Relaxed point defects in AcGaO3 (R-3c)

Each is one defect in a periodic cell, named by the atoms that it adds and removes. Nearby atoms may have rearranged, and its site needn't be the most stable one. Unless it was free, the lattice is the bulk crystal's, which may come from another functional.

One O vacancy (Ac16Ga16O47), relaxed in r2SCAN:
79
Lattice="-5.5933 3.2293 9.0907 -5.5933 -3.2293 -9.0907 0 0 27.2721" pbc="T T T"
O -6.898 -2.274 -3.425
Ac -8.397 -1.609 -1.117
O -5.446 -1.623 -1.127
Ac -5.609 -3.208 1.146
O -4.096 -0.657 1.118
O -9.71 -0.627 1.132
O -6.884 -0.887 1.184
Ga -8.389 -1.495 2.359
O -4.293 -2.27 3.397
Ac -5.555 0 3.409
O -2.653 0 3.409
Ac -0.037 0 3.409
Ga -8.389 1.495 4.459
O -6.884 0.887 5.634
O -5.71 -1.645 5.724
O -9.71 0.627 5.686
O -4.096 0.657 5.7
Ga -5.586 -0.009 6.827
O -7.091 -0.658 7.942
O -1.506 -0.654 7.945
Ac -8.397 1.609 7.935
O -5.446 1.623 7.945
O -4.291 -0.929 8.003
Ga -8.391 -1.605 9.097
Ga -2.795 -1.591 9.107
O -6.891 -2.265 10.213
O -8.564 0.001 10.228
Ac -5.573 0.014 10.241
O -6.898 2.274 10.243
O -2.928 0.05 10.26
Ga -5.583 -3.224 11.354
Ga -8.391 1.606 11.357
O -5.441 -1.621 12.512
Ac -2.796 -1.588 12.503
O -7.096 0.655 12.517
O -4.305 0.965 12.516
O -1.481 0.707 12.56
Ga -5.604 -0.004 13.648
O -9.679 -0.694 14.736
O -6.895 -0.969 14.791
O -4.098 -0.658 14.764
Ac -8.397 1.606 14.778
O -5.782 1.6 14.792
Ac -2.79 1.591 14.812
Ga -5.607 3.22 15.913
O -4.295 -2.27 17.03
Ac -11.172 0 17.045
O -8.256 0 17.045
Ac -5.61 0 17.045
O -2.628 0 17.045
O -4.295 2.27 17.06
Ga -5.607 -3.22 18.177
Ac -8.397 -1.606 19.312
O -5.782 -1.6 19.298
Ac -2.79 -1.591 19.278
O -4.098 0.658 19.326
O -6.895 0.969 19.299
O -9.679 0.694 19.354
Ga -5.604 0.004 20.442
O -1.481 -0.707 21.53
O -4.305 -0.965 21.574
O -7.096 -0.655 21.573
O -5.441 1.621 21.578
Ac -2.796 1.588 21.588
Ga -8.391 -1.606 22.733
Ga -5.583 3.224 22.736
O -2.928 -0.05 23.83
Ac -5.573 -0.014 23.849
O -8.564 -0.001 23.862
O -6.891 2.265 23.877
Ga -8.391 1.605 24.993
Ga -2.795 1.591 24.983
O -7.091 0.658 26.148
O -1.506 0.654 26.145
O -4.291 0.929 26.088
Ga -5.586 0.009 27.263
O -5.71 1.645 28.366
O -4.293 2.27 30.693
Ac -5.609 3.208 32.944
